Relaxed point defects in TaNb38O40 (P1)

Each is one defect in a periodic cell, named by the atoms that it adds and removes. Nearby atoms may have rearranged, and its site needn't be the most stable one. Unless it was free, the lattice is the bulk crystal's, which may come from another functional.

One O vacancy (Nb38O39Ta), relaxed in r2SCAN:
78
Lattice="-9.4539 0.0012 0.0008 0.0013 -10.3465 -0.0001 -7.5627 -8.6218 10.0256" pbc="T T T"
Nb -4.725 -10.338 0.004
O -9.451 -5.174 0
Ta -7.562 -9.483 0.387
O -2.835 -9.484 0.386
Nb -7.562 -4.31 0.387
O -2.835 -4.31 0.386
Nb -0.945 -8.63 0.768
O -5.674 -3.445 0.773
O -8.499 -7.773 1.151
Nb -3.774 -7.755 1.159
O -8.511 -2.587 1.157
Nb -3.783 -2.587 1.158
Nb -6.609 -6.899 1.542
O -1.893 -1.725 1.542
Nb -9.458 -11.207 1.921
O -4.722 -11.207 1.93
Nb -9.449 -6.037 1.927
O -4.724 -6.032 1.93
O -7.562 -10.337 2.297
Nb -2.835 -5.171 2.315
O -10.4 -9.484 2.7
Nb -5.665 -9.478 2.695
O -10.396 -4.313 2.698
Nb -5.669 -4.308 2.703
O -3.779 -8.619 3.087
Nb -8.508 -3.448 3.085
Nb -11.342 -12.933 3.472
O -6.617 -12.929 3.468
Nb -11.341 -7.758 3.473
O -6.612 -7.757 3.473
Nb -4.727 -12.069 3.857
O -9.451 -6.898 3.854
O -12.289 -11.208 4.243
Nb -7.561 -11.205 4.238
O -12.288 -6.033 4.243
Nb -7.562 -6.034 4.242
Nb -10.399 -10.345 4.628
O -5.672 -5.174 4.632
Nb -13.234 -14.656 5.016
Nb -13.232 -9.482 5.016
O -8.507 -9.483 5.01
O -8.507 -4.31 5.013
O -11.343 -13.794 5.399
Nb -6.617 -8.621 5.399
Nb -9.452 -12.932 5.784
O -4.726 -12.932 5.785
Nb -9.453 -7.758 5.783
O -4.727 -7.76 5.788
O -7.562 -12.069 6.166
Nb -12.289 -6.896 6.171
O -10.399 -11.208 6.556
Nb -5.672 -11.208 6.556
O -10.399 -6.034 6.557
Nb -5.671 -6.037 6.561
Nb -8.506 -15.52 6.941
O -13.237 -10.344 6.945
Nb -11.342 -14.653 7.327
O -6.615 -14.66 7.33
Nb -11.346 -9.483 7.327
O -6.62 -9.486 7.326
Nb -14.179 -13.793 7.713
O -9.455 -8.622 7.711
O -12.292 -12.928 8.101
Nb -7.563 -12.935 8.096
O -12.287 -7.757 8.099
Nb -7.568 -7.765 8.103
O -15.124 -17.25 8.501
Nb -10.399 -12.071 8.483
Nb -13.228 -16.381 8.878
O -8.509 -16.382 8.868
Nb -13.237 -11.203 8.872
O -8.509 -11.21 8.869
O -11.341 -15.517 9.256
Nb -16.079 -10.343 9.257
O -14.176 -14.654 9.642
Nb -9.451 -14.655 9.641
O -14.189 -9.468 9.648
Nb -9.456 -9.486 9.64
